Relaxed structures: Pm-3m SrTiO3(100) on Pm-3m KMgF3(100)

1 cell of SrTiO3(100) on 1 of KMgF3(100), with [001] along [010]; the film is strained by +1.2% and +1.2% in the plane and −0.5% along its normal. The learned potential PET-MAD placed the film on the substrate, for up to three pairs of terminations. DFT then relaxed up to 6 Å on each side of the interface, with the rest of the substrate held and the rest of the film rigid, and the same atoms of each slab alone.

The interface (15 F, 5 K, 5 Mg, 15 O, 5 Sr and 5 Ti atoms), relaxed in r2SCAN+rVV10:
50
Lattice="3.95 0 0 0 3.95 0 0 0 50.4" pbc="T T F"
F 1.971 1.975 6.605
K 3.949 3.949 6.68
F 1.974 0 8.6
Mg 1.972 1.975 8.584
F 3.948 1.975 8.599
F 1.973 1.975 10.577
K 3.947 3.946 10.588
F 1.975 0 12.563
F 0 1.975 12.563
Mg 1.975 1.975 12.563
K 0 0 14.538
F 1.975 1.975 14.538
F 1.975 0 16.513
F 0 1.975 16.513
Mg 1.975 1.975 16.513
K 0 0 18.488
F 1.975 1.975 18.488
F 1.975 0 20.471
F 0 1.975 20.471
Mg 1.975 1.975 20.473
K 3.949 0.001 22.445
F 1.974 1.976 22.458
F 1.973 0.003 24.429
F 3.948 1.977 24.429
Mg 1.974 1.978 24.459
O 1.968 1.98 26.431
Sr 0.01 0.002 26.542
Ti 1.994 1.972 28.331
O 1.97 0.006 28.354
O 3.941 1.98 28.354
Sr 0.004 0.003 30.323
O 1.968 1.981 30.295
O 1.972 0.005 32.223
Ti 1.972 1.98 32.223
O 3.947 1.98 32.223
Sr 3.947 0.005 34.164
O 1.972 1.98 34.164
O 1.972 0.005 36.105
Ti 1.972 1.98 36.105
O 3.947 1.98 36.105
Sr 3.947 0.005 38.047
O 1.972 1.98 38.047
O 2.006 0.022 39.971
Ti 1.898 1.944 39.957
O 0.036 1.992 39.975
O 2.006 1.975 41.912
Sr 3.896 0.024 42.022
Ti 1.894 2.057 43.743
O 0.06 1.945 43.824
O 2.011 3.9 43.831

The strained slab of Pm-3m SrTiO3(100) alone (15 O, 5 Sr and 5 Ti atoms), relaxed in r2SCAN+rVV10:
25
Lattice="3.95 0 0 0 3.95 0 0 0 30.72" pbc="T T F"
O 1.972 1.979 6.649
Sr 0.011 0.004 6.88
Ti 1.991 1.977 8.537
O 1.976 0.005 8.584
O 3.948 1.979 8.583
O 1.975 1.98 10.531
Sr 0.007 0.005 10.584
O 1.98 0.005 12.459
O 0.005 1.98 12.459
Ti 1.98 1.98 12.459
Sr 0.005 0.005 14.4
O 1.98 1.98 14.4
O 1.98 0.005 16.341
O 0.005 1.98 16.341
Ti 1.98 1.98 16.341
Sr 0.005 0.005 18.283
O 1.98 1.98 18.283
O 2.013 0.022 20.208
Ti 1.905 1.944 20.193
O 0.043 1.992 20.212
O 2.014 1.975 22.149
Sr 3.903 0.024 22.258
Ti 1.901 2.057 23.979
O 0.068 1.945 24.06
O 2.019 3.9 24.067

The interface (15 F, 5 K, 5 Mg, 15 O, 5 Sr and 5 Ti atoms), relaxed in r2SCAN+rVV10:
50
Lattice="3.95 0 0 0 3.95 0 0 0 50.4" pbc="T T F"
F 3.947 1.976 6.538
F 1.966 3.95 6.538
Mg 1.971 1.976 6.647
K 3.947 3.949 8.531
F 1.974 1.975 8.586
F 1.971 0.001 10.56
Mg 1.976 1.976 10.567
F 3.948 1.975 10.559
K 0 0 12.548
F 1.975 1.975 12.548
F 1.975 0 14.523
F 0 1.975 14.523
Mg 1.975 1.975 14.523
K 0 0 16.498
F 1.975 1.975 16.498
F 1.975 0 18.473
F 0 1.975 18.473
Mg 1.975 1.975 18.473
K 0.001 0.001 20.461
F 1.976 1.975 20.456
F 1.975 0.001 22.442
F 0.002 1.978 22.442
Mg 1.976 1.976 22.436
K 3.936 0.017 24.44
F 1.99 1.964 24.436
O 0.039 1.963 26.476
Ti 1.888 2.066 26.5
O 1.991 3.915 26.476
Sr 3.899 0.055 28.329
O 2.001 1.953 28.375
O 0.019 1.969 30.314
Ti 1.919 2.035 30.318
O 1.986 3.935 30.314
Sr 3.947 0.007 32.243
O 1.972 1.982 32.243
O 1.972 0.007 34.185
Ti 1.972 1.982 34.185
O 3.947 1.982 34.185
Sr 3.947 0.007 36.126
O 1.972 1.982 36.126
O 1.972 0.007 38.067
Ti 1.972 1.982 38.067
O 3.947 1.982 38.067
Sr 0.004 0.009 39.941
O 1.968 1.98 39.988
O 1.975 0.005 41.943
O 3.945 1.982 41.942
Ti 1.992 1.991 41.99
Sr 0.016 0.016 43.644
O 1.962 1.976 43.873

The strained slab of Pm-3m SrTiO3(100) alone (15 O, 5 Sr and 5 Ti atoms), relaxed in r2SCAN+rVV10:
25
Lattice="3.95 0 0 0 3.95 0 0 0 30.72" pbc="T T F"
O 0.059 1.945 6.661
Ti 1.896 2.059 6.735
O 2.01 3.896 6.661
Sr 3.906 0.047 8.451
O 2.002 1.954 8.564
O 0.023 1.966 10.509
Ti 1.909 2.043 10.52
O 1.989 3.932 10.509
Sr 3.946 0.008 12.436
O 1.971 1.983 12.436
O 1.971 0.008 14.377
Ti 1.971 1.983 14.377
O 3.946 1.983 14.377
Sr 3.946 0.008 16.319
O 1.971 1.983 16.319
O 1.971 0.008 18.26
Ti 1.971 1.983 18.26
O 3.946 1.983 18.26
Sr 0.003 0.01 20.134
O 1.967 1.981 20.181
O 1.974 0.006 22.136
O 3.944 1.983 22.135
Ti 1.991 1.992 22.183
Sr 0.015 0.017 23.837
O 1.961 1.977 24.066

The interface (15 F, 5 K, 5 Mg, 15 O, 5 Sr and 5 Ti atoms), relaxed in r2SCAN+rVV10:
50
Lattice="3.95 0 0 0 3.95 0 0 0 51.2" pbc="T T F"
F 1.971 1.975 6.871
K 3.949 3.949 6.947
F 1.974 0 8.867
Mg 1.972 1.975 8.851
F 3.948 1.975 8.866
F 1.973 1.975 10.843
K 3.947 3.946 10.855
F 1.975 0 12.829
F 0 1.975 12.829
Mg 1.975 1.975 12.829
K 0 0 14.804
F 1.975 1.975 14.804
F 1.975 0 16.779
F 0 1.975 16.779
Mg 1.975 1.975 16.779
K 0 0 18.754
F 1.975 1.975 18.754
F 0.001 1.973 20.743
Mg 1.976 1.973 20.738
F 1.976 3.948 20.731
F 1.976 1.97 22.722
K 0.002 3.945 22.72
F 1.976 3.946 24.526
Mg 1.976 1.956 24.706
F 0.001 2.011 24.896
O 1.972 2.078 26.802
Ti 0.004 2.271 26.979
O 3.946 0.089 27.059
Sr 1.966 0.235 28.769
O 0.009 2.082 28.839
O 0.009 0.126 30.786
O 1.989 2.111 30.769
Ti 3.918 2.195 30.785
Sr 1.976 0.153 32.708
O 0.001 2.128 32.708
O 0.001 0.153 34.649
Ti 0.001 2.128 34.649
O 1.976 2.128 34.649
Sr 1.976 0.153 36.59
O 0.001 2.128 36.59
O 0.001 0.153 38.532
Ti 0.001 2.128 38.532
O 1.976 2.128 38.532
Sr 1.983 0.155 40.406
O 3.947 2.126 40.453
O 0.004 0.151 42.408
O 1.974 2.128 42.407
Ti 0.021 2.137 42.455
Sr 1.995 0.162 44.108
O 3.941 2.122 44.338
